Relaxed surfaces of SrCoAl4 (Pmma)

Miller indices refer to the conventional cell with roughly a = 7.8 Å, b = 4.0 Å, c = 7.3 Å. A slab's termination, or an adsorbate's site, needn't be the most stable one. Unless it was free, the lattice is the bulk crystal's, which may come from another functional.

A (001) slab (8 Al, 2 Co and 2 Sr atoms), relaxed in RPBE:
12
Lattice="4.0238 0 0 0 7.8942 0 0 0 21.3252" pbc="T T F"
Sr 0 1.974 7.681
Al 2.012 4.532 8.705
Al 2.012 7.309 8.705
Co 0 5.921 9.417
Al 2.012 1.974 10.279
Al 0 0 10.663
Al 0 3.947 10.663
Al 2.012 5.921 11.046
Co 0 1.974 11.908
Al 2.012 0.585 12.62
Al 2.012 3.362 12.62
Sr 0 5.921 13.644

A (001) slab with H added as an adsorbate (16 Al, 4 Co, 1 H and 4 Sr atoms), relaxed in RPBE with the first 14 atoms held:
25
Lattice="-8.0476 0 0 -4.0238 -7.8942 0 0 0 21.3252" pbc="T T F"
Sr -8.048 -5.921 6.431
Sr -4.024 -5.921 6.431
Al -6.036 -3.362 7.455
Al -2.012 -3.362 7.455
Al -6.036 -0.585 7.455
Al -2.012 -0.585 7.455
Co -8.048 -1.974 8.167
Co -4.024 -1.974 8.167
Al -10.06 -5.921 9.029
Al -6.036 -5.921 9.029
Al -8.048 -3.947 9.413
Al -4.024 -3.947 9.413
Al -4.024 0 9.413
Al 0 0 9.413
Al -6.036 -1.958 9.786
Al -2.012 -1.978 9.792
Co -8.057 -5.927 10.652
Co -4.015 -5.927 10.652
Al -10.06 -7.286 11.414
Al -6.036 -7.291 11.375
Al -10.06 -4.529 11.399
Al -6.036 -4.535 11.379
Sr -8.01 -1.914 12.365
Sr -4.061 -1.914 12.365
H -6.036 -0.338 12.918

A (001) slab with H added as an adsorbate (16 Al, 4 Co, 1 H and 4 Sr atoms), relaxed in RPBE with the first 14 atoms held:
25
Lattice="-8.0476 0 0 -4.0238 -7.8942 0 0 0 21.3252" pbc="T T F"
Sr -8.048 -5.921 6.431
Sr -4.024 -5.921 6.431
Al -6.036 -3.362 7.455
Al -2.012 -3.362 7.455
Al -6.036 -0.585 7.455
Al -2.012 -0.585 7.455
Co -8.048 -1.974 8.167
Co -4.024 -1.974 8.167
Al -10.06 -5.921 9.029
Al -6.036 -5.921 9.029
Al -8.048 -3.947 9.413
Al -4.024 -3.947 9.413
Al -4.024 0 9.413
Al 0 0 9.413
Al -6.036 -1.974 9.824
Al -2.012 -1.973 9.808
Co -8.047 -5.921 10.664
Co -4.024 -5.921 10.664
Al -6.036 -7.277 11.322
Al -10.06 -4.565 11.322
Al -10.06 -7.317 11.371
Al -6.036 -4.525 11.372
Sr -8.144 -1.974 12.519
Sr -3.927 -1.974 12.519
H -2.012 -1.971 13.884

A (001) slab with H added as an adsorbate (16 Al, 4 Co, 1 H and 4 Sr atoms), relaxed in RPBE with the first 14 atoms held:
25
Lattice="-8.0476 0 0 -4.0238 -7.8942 0 0 0 21.3252" pbc="T T F"
Sr -8.048 -5.921 6.431
Sr -4.024 -5.921 6.431
Al -6.036 -3.362 7.455
Al -2.012 -3.362 7.455
Al -6.036 -0.585 7.455
Al -2.012 -0.585 7.455
Co -8.048 -1.974 8.167
Co -4.024 -1.974 8.167
Al -10.06 -5.921 9.029
Al -6.036 -5.921 9.029
Al -8.048 -3.947 9.413
Al -4.024 -3.947 9.413
Al -4.024 0 9.413
Al 0 0 9.413
Al -6.028 -1.965 9.789
Al -2.004 -1.981 9.789
Co -8.029 -5.921 10.663
Co -4.045 -5.92 10.727
Al -10.036 -7.313 11.382
Al -6.057 -7.324 11.392
Al -10.035 -4.529 11.382
Al -6.057 -4.52 11.393
H -4.623 -5.908 12.165
Sr -8.035 -1.976 12.414
Sr -4.011 -1.971 12.415
